Relaxed crystal structures

Ca9Sn3O2 (P-3m1), relaxed in r2SCAN:
{"group": "P-3m1", "cell": {"a": 6.902, "c": 8.457}, "sites": [["Ca", "3e", 0.5, 0, 0], ["Ca", "6i", 0.1707, 0.8293, 0.3274], ["Sn", "1a", 0, 0, 0], ["Sn", "2d", "1/3", "2/3", 0.667], ["O", "2d", "1/3", "2/3", 0.1637]]}

Ca3SnO (Pm-3m), relaxed in r2SCAN:
{"group": "Pm-3m", "cell": {"a": 4.817}, "sites": [["Ca", "3c", 0, 0.5, 0.5], ["Sn", "1a", 0, 0, 0], ["O", "1b", 0.5, 0.5, 0.5]]}

Ca9Sn3O (P-3m1), relaxed in r2SCAN:
{"group": "P-3m1", "cell": {"a": 6.991, "c": 8.563}, "sites": [["Ca", "3e", 0.5, 0, 0], ["Ca", "6i", 0.1625, 0.8375, 0.3387], ["Sn", "1a", 0, 0, 0], ["Sn", "2d", "1/3", "2/3", 0.6654], ["O", "1b", 0, 0, 0.5]]}

Ca3Sn (Pm-3m), relaxed in r2SCAN:
{"group": "Pm-3m", "cell": {"a": 4.998}, "sites": [["Ca", "3c", 0, 0.5, 0.5], ["Sn", "1a", 0, 0, 0]]}

Ca9Sn3O (P4/mmm), relaxed in r2SCAN:
{"group": "P4/mmm", "cell": {"a": 4.926, "c": 14.877}, "sites": [["Ca", "2f", 0, 0.5, 0], ["Ca", "2h", 0.5, 0.5, 0.1572], ["Ca", "4i", 0, 0.5, 0.3308], ["Ca", "1d", 0.5, 0.5, 0.5], ["Sn", "2g", 0, 0, 0.1641], ["Sn", "1b", 0, 0, 0.5], ["O", "1c", 0.5, 0.5, 0]]}

CaSn8 (P-3m1), relaxed in r2SCAN:
{"group": "P-3m1", "cell": {"a": 4.583, "c": 16.713}, "sites": [["Ca", "1a", 0, 0, 0], ["Sn", "2d", "1/3", "2/3", 0.1177], ["Sn", "2d", "1/3", "2/3", 0.8137], ["Sn", "2d", "1/3", "2/3", 0.643], ["Sn", "2c", 0, 0, 0.4148]]}

CaSn8 (R-3m), relaxed in r2SCAN:
{"group": "R-3m", "cell": {"a": 4.57, "c": 51.085}, "sites": [["Ca", "3a", 0, 0, 0], ["Sn", "6c", 0, 0, 0.2924], ["Sn", "6c", 0, 0, 0.0644], ["Sn", "6c", 0, 0, 0.1198], ["Sn", "6c", 0, 0, 0.4722]]}

CaSn6 (R-3m), relaxed in r2SCAN:
{"group": "R-3m", "cell": {"a": 4.548, "c": 39.695}, "sites": [["Ca", "3a", 0, 0, 0], ["Sn", "6c", 0, 0, 0.3861], ["Sn", "6c", 0, 0, 0.0832], ["Sn", "6c", 0, 0, 0.1544]]}

CaSn8 (P63/mmc), relaxed in r2SCAN:
{"group": "P6_3/mmc", "cell": {"a": 4.549, "c": 34.628}, "sites": [["Ca", "2c", "1/3", "2/3", 0.25], ["Sn", "4e", 0, 0, 0.041], ["Sn", "4f", "1/3", "2/3", 0.0695], ["Sn", "4f", "1/3", "2/3", 0.1515], ["Sn", "4f", "1/3", "2/3", 0.814]]}

Ca2Sn (P4/nmm), relaxed in r2SCAN:
{"group": "P4/nmm", "origin": 2, "cell": {"a": 4.954, "c": 8.15}, "sites": [["Ca", "2a", 0.75, 0.25, 0], ["Ca", "2c", 0.25, 0.25, 0.6348], ["Sn", "2c", 0.25, 0.25, 0.2475]]}
